Relaxed structures from a DFT study of an O vacancy near the interface of HfO2/SiO2 on Si(001)

They can include metastable forms and reference structures, such as a clean host or a free molecule. Learned potentials proposed many of the starting structures, and made any amorphous part.

A periodic cell (H4Hf33O129Si122), relaxed in HSE06:
288
Lattice="10.8885 0 0 0 10.8885 0 1.0762 -0.3654 37.9438" pbc="T T T"
O 2.867 2.711 0.161
O 8.332 8.1 0.216
Si 4.042 3.837 0.291
Si 9.473 9.255 0.264
Si 1.605 1.717 0.424
Si 2.014 7.044 0.371
Si 4.115 9.38 0.429
Si 7.21 6.964 0.501
Si 7.517 1.787 0.575
Si 9.185 3.562 0.623
Si 0.254 8.137 1.543
Si 2.837 0.041 1.624
Si 8.493 0.006 1.712
Si 5.682 2.769 1.661
Si 3.036 5.452 1.713
Si 5.643 8.185 1.749
Si 8.314 5.375 1.802
Si 0.112 2.75 1.857
Si 4.282 1.367 2.982
Si 9.796 6.783 2.996
Si 1.539 9.518 3.001
Si 7.046 9.562 3.048
Si 1.572 4.148 3.068
Si 4.351 6.788 3.126
Si 9.793 1.279 3.192
Si 6.935 4.092 3.162
Si 5.641 0.015 4.383
Si 2.939 2.73 4.374
Si 8.361 2.694 4.435
Si 0.225 5.478 4.436
Si 2.924 8.176 4.383
Si 8.416 8.155 4.366
Si 5.653 5.455 4.534
Si 0.267 10.824 4.493
Si 1.618 1.361 5.784
Si 6.993 1.351 5.778
Si 4.261 4.069 5.801
Si 9.745 4.079 5.769
Si 1.58 6.833 5.778
Si 7.07 6.825 5.8
Si 4.297 9.53 5.759
Si 9.746 9.485 5.794
Si 8.374 -0.015 7.109
Si 0.226 2.717 7.126
Si 5.649 2.718 7.133
Si 2.921 5.461 7.13
Si 5.674 8.179 7.132
Si 2.964 0.006 7.152
Si 8.405 5.437 7.156
Si 0.218 8.147 7.158
Si 9.729 1.349 8.469
Si 4.327 1.367 8.517
Si 1.574 4.103 8.485
Si 7.012 4.07 8.49
Si 4.307 6.798 8.486
Si 9.757 6.794 8.53
Si 1.584 9.517 8.491
Si 7.041 9.534 8.498
Si 11.07 -0.033 9.819
Si 8.36 2.695 9.844
Si 2.969 2.773 9.828
Si 2.966 8.171 9.85
Si 5.708 0.013 9.861
Si 5.662 5.434 9.852
Si 11.112 5.431 9.877
Si 8.381 8.164 9.869
Si 1.576 1.368 11.061
Si 9.697 4.073 11.186
Si 1.599 6.81 11.207
Si 7.003 6.802 11.214
Si 4.37 9.525 11.192
Si 7.04 1.346 11.28
Si 4.332 4.093 11.263
Si 9.72 9.525 11.256
Si 2.983 0.078 12.392
Si 11.074 2.642 12.418
Si 5.691 2.718 12.649
Si 8.354 5.449 12.567
Si 2.982 5.506 12.592
Si 5.698 8.169 12.623
Si 11.124 8.162 12.567
Si 8.344 -0.053 12.686
Si 1.544 4.031 13.69
Si 1.687 9.595 13.731
Si 4.292 1.302 13.924
Si 9.802 1.31 13.914
Si 9.748 6.805 13.922
Si 7.03 4.106 14.02
Si 4.273 6.906 14.037
Si 7.022 9.465 14.146
Si 0.577 0.171 15.147
Si 2.632 2.511 15.053
Si 10.953 5.169 15.054
Si 8.748 2.953 15.178
Si 3.299 8.761 15.202
Si 5.111 10.385 15.22
Si 5.871 5.754 15.303
Si 8.261 7.831 15.46
O 1.579 1.382 15.584
O 9.859 4.073 15.651
O 7.077 6.755 15.751
H 0.849 5.785 16.145
O 3.035 3.339 16.391
O 8.222 2.181 16.518
O 11.226 10.237 16.548
H 5.385 -0.078 16.623
O 5.137 5.397 16.713
O 2.514 8.644 16.67
O 8.931 8.073 16.95
Si 1.311 9.354 17.518
Si 2.599 3.382 17.946
O 6.501 3.539 17.863
Si 7.888 2.716 18.005
O 10.069 5.91 18.004
O 1.087 3.987 18.113
Si 5.338 4.63 18.109
Si 9.818 7.497 18.193
O 11.251 8.243 18.209
O 2.679 1.893 18.539
O 9.237 3.485 18.517
O 3.852 4.19 18.615
Si 10.521 4.5 18.68
O 1.991 10.253 18.677
O 7.464 1.51 18.967
O 5.974 5.539 19.288
Si 2.071 0.76 19.497
O 9.055 7.731 19.633
O 11.448 1.256 19.848
O 6.656 10.075 19.965
Si 7.534 0.538 20.24
O 10.725 4.75 20.255
O 9.126 0.233 20.413
Si 6.354 5.194 20.823
O 2.928 0.617 20.851
Si 10.384 1.022 21.013
O 7.795 4.581 21.186
Si 9.219 7.979 21.229
Hf 5.98 8.807 21.297
O 5.234 4.172 21.43
O 6.313 6.673 21.498
O 7.086 1.198 21.634
O 10.338 8.985 21.623
O 3.21 5.792 21.666
O 9.986 2.411 21.828
Hf 9.714 4.441 21.856
O 4.123 8.261 21.852
O 7.846 8.524 22.013
O 9.372 6.582 22.104
O 2.796 3.193 22.174
Si 3.848 4.403 22.193
O 1.527 7.733 22.16
O 11.055 0.319 22.31
Si 2.992 7.227 22.363
O 5.406 10.275 22.574
Hf 3.12 1.056 22.765
Hf 0.681 9.282 23.132
Hf 7.561 6.632 23.291
O 2.588 9.987 23.275
Hf 6.562 0.872 23.519
O 4.868 1.957 23.558
O 1.581 1.829 23.73
O 3.814 4.633 23.842
O 6.444 5.024 23.83
Hf 10.422 1.612 23.91
O 8.836 4.885 23.927
O 8.387 2.031 23.987
O 3.334 7.253 24.032
O 5.862 7.625 24.026
Hf 4.435 9.217 24.125
Hf 1.816 3.836 24.155
O 10.617 -0.212 24.715
Hf 10.384 6.071 24.691
O 11.418 7.885 24.659
O 8.67 7.454 24.769
O 6.212 10.178 24.889
Hf 7.476 3.633 25.016
Hf 5.02 5.944 24.986
O 3.707 0.346 25.069
O 10.996 3.077 25.279
O 1.36 5.527 25.306
O 6.555 1.704 25.515
Hf 4.511 2.213 25.703
O 2.688 3.037 25.885
O 5.558 4.029 25.936
Hf 2.127 7.343 25.981
O 3.69 8.786 26.021
O 6.665 6.292 26.334
O 3.708 6.038 26.489
O 8.6 9.785 26.508
O 9.785 6.014 26.576
Hf 6.823 -0.222 26.748
Hf 8.28 7.597 26.77
Hf 10.518 10.454 26.764
O 1.453 0.786 26.856
O 7.964 3.777 26.91
O 1.269 9.142 26.862
Hf 3.013 10.485 26.912
O 9.919 1.471 27.061
Hf 0.923 2.717 27.162
O 4.673 0.929 27.346
O 6.495 8.85 27.558
Hf 6.489 4.938 27.898
O 1.89 6.899 28.031
O 9.956 7.945 28.006
O 7.243 1.162 28.176
O 10.372 3.933 28.198
O 2.223 3.807 28.314
Hf 8.856 2.522 28.38
O 4.888 3.705 28.48
Hf 3.352 5.492 28.481
O 8.017 6.186 28.531
Hf 9.951 5.879 28.729
O 5.191 6.426 28.832
O 2.767 9.717 28.867
O 10.612 10.34 28.855
Hf 11.702 8.529 28.96
Hf 5.578 1.899 29.201
O 0.915 1.884 29.36
O 7.28 3.484 29.412
Hf 5.752 8.36 29.388
O 5.384 10.504 29.646
O 3.713 1.523 29.9
O 11.05 6.956 30.101
Hf 2.347 2.995 30.198
O 9.255 1.883 30.262
O 2.875 5.133 30.367
O 7.36 8.229 30.375
Hf 3.587 10.381 30.523
Hf 10.88 0.497 30.572
O 9.534 4.653 30.764
O 4.407 8.504 30.901
O 0.901 9.373 30.87
O 5.848 2.498 31.247
Hf 7.919 3.254 31.398
O 1.93 0.856 31.607
O 1.062 3.701 31.666
Si 7.707 8.423 31.939
Si 10.58 4.506 31.974
O 3.513 3.412 32.05
O 7.067 4.931 32.097
Hf 11.157 7.879 32.132
O 9.169 7.864 32.186
O 9.875 0.104 32.269
O 2.398 7.23 32.259
O 7.461 9.967 32.322
Si 4.821 2.609 32.512
Hf 2.515 5.205 32.455
O 7.82 1.722 32.634
O 11.241 5.828 32.607
O 3.202 9.854 32.701
O 6.511 7.602 32.764
Si 8.411 0.26 32.925
O 4.231 1.135 32.88
Si 2.727 0.485 32.995
O 4.732 5.97 32.952
Hf 4.055 7.97 32.964
O 9.787 3.602 33.096
Si 6.38 5.954 33.104
O 5.421 3.309 33.855
O 11.179 8.713 33.932
O 1.912 0.788 34.318
O 2.439 5.223 34.416
O 8.269 0.076 34.548
O 7.186 5.851 34.518
Si 9.992 3.442 34.752
O 3.417 7.636 34.819
O 11.514 2.886 35.106
O 3.486 2.523 35.347
O 8.802 2.506 35.27
O 9.628 4.909 35.308
O 9.26 7.46 35.256
Si 5.11 2.785 35.383
Si 2.448 6.47 35.439
Si 10.753 8.137 35.367
O 6.207 1.57 35.518
Si 1.956 1.948 35.461
Si 8.481 6.061 35.488
Si 7.819 1.245 35.565
O 11.83 6.992 35.732
O 5.436 3.781 36.632
O 10.801 9.212 36.614
O 1.874 1.248 36.919
O 2.875 5.903 36.902
O 7.858 6 36.985
O 8.153 0.79 37.068
H 10.738 3.617 37.235
H 5.839 9.588 37.164
O 4.107 7.885 37.901

A periodic cell (H8Hf66O259Si244, charge +2), relaxed in HSE06:
577
Lattice="10.8885 10.8885 0 -10.8885 10.8885 0 1.0762 -0.3654 37.9438" pbc="T T T"
O -8.032 13.603 0.124
O 2.859 13.604 0.139
O -2.564 8.097 0.189
O -2.562 18.989 0.195
Si -1.422 9.25 0.268
Si -6.855 14.725 0.283
Si 4.036 14.726 0.298
Si -1.42 20.141 0.274
Si 1.602 1.715 0.411
Si 2.005 7.037 0.385
Si -6.782 9.379 0.422
Si 4.101 9.371 0.419
Si 1.604 12.607 0.431
Si 2.012 17.933 0.382
Si -3.679 6.959 0.499
Si -3.676 17.85 0.507
Si -1.708 3.565 0.614
Si -3.377 12.673 0.579
Si 7.513 12.675 0.585
Si -1.708 14.453 0.618
Si 0.246 8.138 1.552
Si -8.056 10.934 1.618
Si 2.834 10.929 1.621
Si 0.249 19.027 1.552
Si 3.032 5.447 1.718
Si -5.25 8.185 1.739
Si 5.636 8.185 1.741
Si -2.403 10.893 1.713
Si 8.486 10.894 1.718
Si -5.215 13.659 1.656
Si 5.676 13.658 1.664
Si 3.031 16.341 1.721
Si 0.108 2.754 1.844
Si -2.571 5.376 1.802
Si -2.57 16.265 1.806
Si 0.106 13.646 1.855
Si -1.1 6.788 2.997
Si -9.357 9.531 2.997
Si 1.529 9.529 2.998
Si -3.854 9.564 3.042
Si 7.032 9.565 3.045
Si -6.617 12.262 2.976
Si 4.272 12.258 2.978
Si -1.098 17.676 2.999
Si 1.561 4.15 3.063
Si -6.542 6.797 3.122
Si 4.345 6.794 3.122
Si 1.561 15.043 3.067
Si -1.1 1.289 3.186
Si -3.962 4.103 3.156
Si -1.103 12.175 3.187
Si -3.964 14.989 3.155
Si -2.536 2.706 4.431
Si 0.216 5.485 4.436
Si -7.973 8.188 4.38
Si -2.482 8.162 4.365
Si 2.914 8.186 4.379
Si -5.256 10.912 4.377
Si 5.632 10.912 4.381
Si -7.959 13.625 4.373
Si -2.538 13.592 4.429
Si 2.93 13.624 4.372
Si 0.217 16.374 4.439
Si -2.483 19.05 4.366
Si -5.242 5.466 4.53
Si -10.629 10.835 4.491
Si 0.258 10.834 4.49
Si -5.243 16.353 4.531
Si -1.156 4.093 5.766
Si 4.25 4.083 5.795
Si -3.831 6.836 5.796
Si 1.568 6.846 5.773
Si 7.057 6.835 5.796
Si -6.602 9.544 5.753
Si -1.153 9.497 5.786
Si 4.284 9.543 5.753
Si -9.282 12.261 5.781
Si -3.906 12.251 5.771
Si 1.606 12.261 5.779
Si 6.981 12.253 5.772
Si -1.156 14.978 5.764
Si 4.251 14.971 5.792
Si 1.57 17.735 5.773
Si -1.153 20.387 5.786
Si 0.213 2.732 7.123
Si 2.91 5.477 7.127
Si -5.225 8.194 7.128
Si 5.661 8.195 7.127
Si -7.934 10.909 7.15
Si -2.524 10.887 7.104
Si 8.362 10.89 7.103
Si -5.25 13.621 7.128
Si 0.214 13.619 7.122
Si 5.635 13.622 7.129
Si 2.912 16.362 7.125
Si -2.496 5.453 7.156
Si 0.206 8.163 7.156
Si 2.951 10.91 7.151
Si -2.495 16.339 7.153
Si 0.207 19.05 7.153
Si -1.176 1.369 8.462
Si -3.893 4.089 8.485
Si 1.558 4.123 8.479
Si -6.594 6.814 8.477
Si -1.147 6.816 8.526
Si 4.292 6.819 8.479
Si -9.319 9.535 8.483
Si 1.567 9.539 8.488
Si -3.861 9.551 8.49
Si 7.023 9.556 8.489
Si -6.574 12.274 8.511
Si -1.172 12.254 8.462
Si 4.308 12.277 8.513
Si -3.89 14.976 8.484
Si 1.561 15.008 8.477
Si -1.145 17.7 8.523
Si 2.952 2.793 9.822
Si -5.242 5.454 9.849
Si 5.647 5.455 9.843
Si -7.937 8.188 9.841
Si 2.949 8.195 9.845
Si 0.168 10.88 9.822
Si 11.056 10.877 9.81
Si -2.539 13.602 9.838
Si 8.344 13.605 9.84
Si 2.947 13.681 9.832
Si 0.207 5.453 9.872
Si -2.521 8.189 9.871
Si 8.366 8.187 9.859
Si -5.192 10.921 9.854
Si 5.691 10.927 9.855
Si 0.212 16.337 9.869
Si 1.559 1.388 11.053
Si 1.552 12.283 11.075
Si -1.21 4.097 11.178
Si -3.903 6.826 11.205
Si 1.579 6.838 11.2
Si 6.983 6.831 11.196
Si -6.535 9.545 11.176
Si 4.346 9.558 11.182
Si 9.703 9.55 11.244
Si -1.2 14.98 11.176
Si 1.584 17.72 11.2
Si 4.314 4.118 11.252
Si -1.184 9.556 11.259
Si -3.859 12.256 11.27
Si 7.021 12.261 11.274
Si 4.314 15.005 11.259
Si 0.168 2.665 12.406
Si -7.923 10.982 12.379
Si 2.964 10.995 12.401
Si 0.162 13.56 12.439
Si -2.547 16.365 12.538
Si -2.553 5.475 12.56
Si 2.96 5.533 12.58
Si -5.207 8.199 12.611
Si 0.22 8.191 12.568
Si 5.676 8.204 12.602
Si -5.213 13.629 12.632
Si 2.964 16.421 12.59
Si 0.218 19.076 12.555
Si -2.556 10.873 12.694
Si 8.328 10.862 12.676
Si 5.675 13.636 12.65
Si 1.523 4.058 13.674
Si -9.224 9.616 13.723
Si 1.659 9.627 13.742
Si 1.526 14.958 13.7
Si -1.161 6.832 13.912
Si -6.61 12.214 13.9
Si -1.119 12.24 13.949
Si 4.274 12.232 13.928
Si 9.782 12.225 13.902
Si -1.163 17.718 13.898
Si -3.878 4.14 14.019
Si -6.636 6.946 14.023
Si 4.241 6.954 14.01
Si -3.873 15.03 13.983
Si -3.888 9.497 14.132
Si 6.997 9.495 14.124
Si 2.614 2.529 15.021
Si 0.042 5.192 15.04
Si 0.558 0.202 15.133
Si 2.614 13.443 15.067
Si 0.041 16.101 15.056
Si -2.159 2.981 15.169
Si 5.849 5.789 15.239
Si -7.611 8.795 15.196
Si 3.282 8.805 15.206
Si -5.795 10.419 15.21
Si 5.1 10.424 15.214
Si 0.563 11.105 15.163
Si -2.175 13.911 15.198
Si -5.033 5.804 15.291
Si 8.225 7.85 15.422
Si -2.647 7.869 15.444
O 1.561 1.409 15.576
O 1.562 12.316 15.605
O -1.046 4.098 15.656
O -1.052 15.016 15.681
O -3.82 6.788 15.77
O 7.047 6.774 15.757
H 0.831 5.815 16.127
H 0.81 16.727 16.156
O 3.035 3.343 16.366
O 3.005 14.27 16.417
O 8.196 13.096 16.516
O 0.318 21.167 16.545
O 5.079 5.379 16.62
O 0.339 10.296 16.578
H -5.519 10.848 16.612
H 5.388 10.838 16.618
O -2.749 13.222 16.568
O 2.519 8.699 16.693
O 5.096 16.353 16.7
O 2.496 19.567 16.673
O -1.968 8.147 16.932
O -1.973 18.987 16.91
Si 1.315 9.408 17.533
Si 1.292 20.283 17.506
O 6.483 14.502 17.831
Si 2.563 3.411 17.901
O 1.052 4.02 18.046
O -0.846 5.982 17.983
Si 7.862 13.674 17.982
Si 2.601 14.322 17.973
O -4.372 14.628 18.038
Si 5.251 4.744 18.07
Si -3.028 13.731 18.067
Si 5.321 15.589 18.088
O -0.838 16.854 18.067
Si -1.084 7.572 18.168
O 0.357 8.3 18.223
O 1.098 14.944 18.197
Si -1.1 18.449 18.163
O 0.333 19.186 18.215
O 2.644 1.938 18.538
O -1.677 3.551 18.484
O 3.793 4.238 18.587
Si -0.389 4.555 18.609
O 2.687 12.839 18.586
O -1.63 14.416 18.609
O 3.852 15.137 18.632
O -8.924 10.287 18.683
O 1.99 10.3 18.713
Si -0.356 15.456 18.732
O -3.462 12.5 18.999
O 7.438 12.522 19.013
O 5.709 5.806 19.221
O -4.926 5.608 19.272
Si -8.844 11.687 19.483
Si 2.088 11.693 19.528
O -1.85 7.823 19.616
O -1.911 18.735 19.581
O 0.538 1.296 19.861
O 6.575 10.203 19.934
O 0.588 12.203 19.912
O -4.23 10.154 19.982
O -0.164 4.785 20.189
Si -3.367 11.513 20.253
Si 7.502 11.519 20.25
O -0.201 15.715 20.334
O -1.769 11.234 20.435
O 9.091 11.178 20.424
Si -4.683 16.251 20.684
Si -4.516 5.239 20.789
O -7.979 11.543 20.843
O -3.26 15.49 20.781
O 2.959 11.541 20.883
Si -0.529 1.07 21.019
O -3.077 4.599 21.109
Si -0.501 11.991 21.05
Si -1.691 8.052 21.208
Hf 5.871 8.953 21.245
Si -1.782 18.928 21.172
Hf -4.912 8.836 21.255
O 5.252 15.113 21.419
O -5.676 15.18 21.401
O -4.545 6.714 21.486
O 6.282 6.778 21.474
Hf -1.55 15.339 21.648
O 3.144 5.835 21.681
O -0.58 9.042 21.662
O 7.064 12.109 21.679
O -3.813 12.163 21.662
O 3.184 16.693 21.68
O -0.623 19.819 21.695
Hf -1.166 4.523 21.788
O -6.769 8.281 21.834
O 4.083 8.3 21.835
O -0.874 2.455 21.872
O -0.866 13.391 21.88
O -3.062 8.596 22.014
O 7.753 8.674 21.972
O -1.756 17.477 21.994
O -1.559 6.635 22.053
O 2.836 3.212 22.191
Si 3.831 4.463 22.173
O 1.506 7.804 22.162
Si 3.885 15.335 22.206
O 1.508 18.624 22.179
O 0.121 0.309 22.299
O 2.852 14.101 22.265
Si 2.962 7.275 22.378
O 0.13 11.251 22.351
Si 2.989 18.143 22.352
O -5.466 10.281 22.579
O 5.273 10.383 22.592
Hf -7.761 11.97 22.741
Hf 3.247 11.947 22.786
O 0.386 4.834 23.145
Hf 0.667 20.192 23.127
Hf 0.671 9.315 23.16
Hf -3.307 6.703 23.288
Hf 7.461 6.911 23.294
O -8.306 10.012 23.264
O 2.587 10.034 23.356
Hf -4.3 11.742 23.534
Hf 6.553 11.788 23.568
O -5.997 12.827 23.587
O 1.572 1.848 23.692
O 4.924 12.904 23.666
O -1.521 15.545 23.745
O 3.894 4.674 23.82
O -4.408 5.096 23.798
O 1.655 12.68 23.753
O 3.891 15.589 23.847
Hf -0.466 1.604 23.909
O -2.028 4.912 23.931
O -4.107 16.014 23.861
O 3.31 7.288 24.041
O -5.013 7.667 24.044
Hf -0.405 12.493 23.955
O -2.45 12.858 24.016
O 8.383 12.94 23.997
O 3.338 18.195 24.022
O 5.8 7.668 24.076
Hf -6.454 9.248 24.118
Hf 1.848 3.86 24.167
Hf 4.395 9.28 24.198
Hf 2.081 14.596 24.338
Hf -0.468 6.069 24.724
O 0.558 7.872 24.677
O 10.619 10.674 24.708
O 0.495 18.797 24.678
O -2.176 7.462 24.79
O -0.239 10.678 24.757
Hf -0.58 17.011 24.806
O -2.235 18.307 24.823
O 6.288 10.141 24.859
O -4.675 10.183 24.923
Hf 5.075 5.901 25.017
Hf -3.333 14.449 25.038
Hf 7.525 14.566 24.965
O 1.349 16.42 24.981
Hf 5.072 16.875 24.996
O -7.173 11.213 25.09
O 0.134 3.091 25.244
O 3.815 11.234 25.196
O 0.252 13.984 25.285
O 1.38 5.507 25.444
O -4.286 12.598 25.529
O 6.626 12.542 25.621
Hf -6.342 13.061 25.716
O -5.257 14.898 25.83
O 2.744 3.03 25.861
O 5.632 14.961 25.862
Hf 2.137 18.255 25.904
Hf 2.151 7.324 25.998
O -7.203 8.761 26.029
O 2.834 13.892 25.966
O 3.72 8.75 26.073
Hf 4.711 13.092 26.069
O -4.202 6.268 26.344
O 6.676 6.289 26.387
O 3.63 16.864 26.433
O 3.778 6.019 26.486
O 8.648 9.714 26.533
O -1.099 6.004 26.601
O -2.268 9.772 26.552
O -1.068 16.88 26.639
Hf -2.585 7.564 26.796
Hf -0.349 10.436 26.805
Hf 10.537 10.473 26.762
Hf -4.07 10.613 26.793
Hf 6.845 10.615 26.758
O 1.487 0.792 26.853
O -2.881 3.738 26.883
Hf 8.262 7.604 26.895
O 1.278 9.113 26.893
Hf -7.868 10.466 26.935
O 1.503 11.657 26.895
O -2.858 14.656 26.904
O 1.264 20.024 26.858
O -0.929 1.489 27.03
Hf 3.046 10.426 26.969
O -0.919 12.37 27.064
Hf 0.945 2.727 27.153
Hf 0.949 13.559 27.244
O -6.158 11.749 27.343
O 4.854 11.493 27.455
O -4.38 8.778 27.562
O 6.545 8.793 27.621
Hf 6.504 15.7 27.842
Hf -4.366 15.806 27.918
O 1.828 17.783 27.97
O 1.96 6.895 28.061
O -0.933 7.913 28.061
O 5.085 14.058 28.058
O -0.964 18.78 28.114
O -0.485 3.919 28.2
O 7.385 11.911 28.229
O -3.598 12.026 28.186
O -0.47 14.806 28.229
O 2.276 3.76 28.311
O 2.324 14.657 28.315
Hf -2.001 13.382 28.415
Hf 8.89 13.382 28.393
O -5.937 14.508 28.382
Hf 3.363 5.465 28.494
O -2.894 6.118 28.526
Hf 3.236 16.452 28.462
O -2.861 17.045 28.576
Hf -0.954 5.844 28.772
O 10.613 10.334 28.845
Hf -0.924 16.73 28.844
O 5.152 17.148 28.782
O 5.22 6.353 28.864
O -8.136 9.685 28.88
O 2.796 9.672 28.916
O -0.251 10.329 28.879
Hf 0.828 8.489 28.994
Hf 0.792 19.42 28.981
Hf -5.273 12.762 29.198
O 0.928 1.86 29.346
Hf 5.704 12.549 29.292
Hf -5.123 8.243 29.381
Hf 5.762 8.292 29.449
O 0.954 12.759 29.362
O 7.288 14.317 29.412
O -3.566 14.36 29.416
O -5.465 10.402 29.61
O 5.458 10.44 29.802
O 3.756 12.35 29.893
O -7.133 12.365 29.876
O 0.195 6.908 30.113
O 0.251 17.794 30.123
Hf 2.366 2.941 30.208
Hf 2.406 13.837 30.228
O -1.586 12.769 30.28
O 9.289 12.769 30.276
O 2.921 5.071 30.37
O -3.532 8.146 30.384
O 7.373 8.146 30.413
O 2.938 15.961 30.357
Hf -7.243 10.33 30.511
Hf 3.601 10.333 30.582
Hf 0.024 11.358 30.608
Hf 10.897 11.37 30.59
O -1.344 4.648 30.747
O -1.324 15.553 30.761
O -6.482 8.418 30.859
O 4.396 8.436 30.922
O 0.903 9.342 30.895
O 0.859 20.24 30.881
O -5.03 13.389 31.229
O 5.857 13.371 31.258
Hf -2.953 14.126 31.429
Hf 7.937 14.125 31.419
O 1.959 0.834 31.579
O 1.065 3.672 31.646
O 1.958 11.719 31.616
O 1.083 14.568 31.649
Si -3.175 8.374 31.946
Si -0.302 4.479 31.963
Si 7.736 8.369 31.973
Si -0.282 15.373 31.98
O 3.509 3.357 32.064
O -3.816 4.915 32.087
O 3.523 14.252 32.071
O -3.804 15.804 32.1
O -1.713 7.817 32.183
Hf 0.279 7.841 32.165
O -1.69 18.687 32.19
Hf 0.298 18.74 32.174
O 2.405 7.187 32.278
O -3.414 9.925 32.299
O 7.512 9.921 32.321
O -1.011 10.969 32.271
O 9.9 10.996 32.286
O 2.419 18.086 32.259
Hf 2.521 5.163 32.475
Si -6.051 13.466 32.511
Si 4.841 13.462 32.536
Hf 2.545 16.066 32.478
O 0.361 5.788 32.617
O -3.079 12.566 32.609
O 7.815 12.567 32.612
O 0.381 16.683 32.629
O -7.66 9.819 32.658
O 3.207 9.818 32.717
O -4.384 7.573 32.774
O 6.528 7.572 32.799
O -6.617 11.973 32.84
Si -2.482 11.11 32.926
Si 8.429 11.122 32.938
O 4.256 11.979 32.881
O 4.734 16.82 32.945
O 4.745 5.935 32.964
Hf -6.811 7.938 32.977
Hf 4.059 7.923 33.006
Si -8.132 11.344 32.972
Si 2.746 11.344 33.022
O -1.119 3.573 33.064
Si -4.505 5.918 33.114
Si 6.392 5.92 33.127
O -1.106 14.462 33.07
O -5.448 14.169 33.844
O 0.286 8.698 33.937
O 5.437 14.177 33.865
O 0.295 19.6 33.943
O 1.939 0.756 34.289
O 1.917 11.651 34.326
O 2.446 5.191 34.423
O 2.461 16.089 34.422
O -3.701 5.816 34.519
O -2.637 10.935 34.541
O -3.692 16.695 34.531
O 8.264 10.944 34.553
Si -0.899 3.413 34.736
Si -0.896 14.302 34.745
O 3.409 7.598 34.837
O 3.429 18.498 34.81
O 0.625 2.849 35.06
O 0.629 13.753 35.078
O -1.634 7.438 35.239
O -2.093 13.364 35.231
O 8.791 13.374 35.24
O -1.62 18.324 35.244
O 3.49 2.503 35.306
O -1.255 4.887 35.274
O 3.488 13.395 35.326
O -1.251 15.773 35.286
Si 1.962 1.92 35.438
Si -0.145 8.117 35.376
Si -5.775 13.655 35.381
Si 5.113 13.657 35.4
Si -0.135 19.012 35.381
Si -2.402 6.035 35.49
Si 2.434 6.434 35.461
O -4.685 12.435 35.509
O 6.202 12.435 35.52
Si 1.958 12.821 35.466
Si -2.395 16.924 35.499
Si 2.455 17.338 35.452
Si -3.075 12.109 35.566
Si 7.815 12.115 35.574
O 0.925 6.956 35.711
O 0.947 17.86 35.707
O -0.081 9.196 36.609
O -5.454 14.663 36.615
O 5.438 14.665 36.631
O -0.078 20.087 36.616
O 1.877 1.231 36.894
O 2.85 5.879 36.921
O 1.871 12.13 36.919
O 2.873 16.783 36.911
O -3.018 5.972 36.982
O -3.013 16.865 36.99
H 5.816 9.577 37.146
O -2.729 11.671 37.064
O 8.159 11.674 37.071
H -0.169 3.615 37.217
H -5.065 9.585 37.15
H -0.167 14.506 37.223
O -6.792 7.885 37.887
O 4.093 7.874 37.886
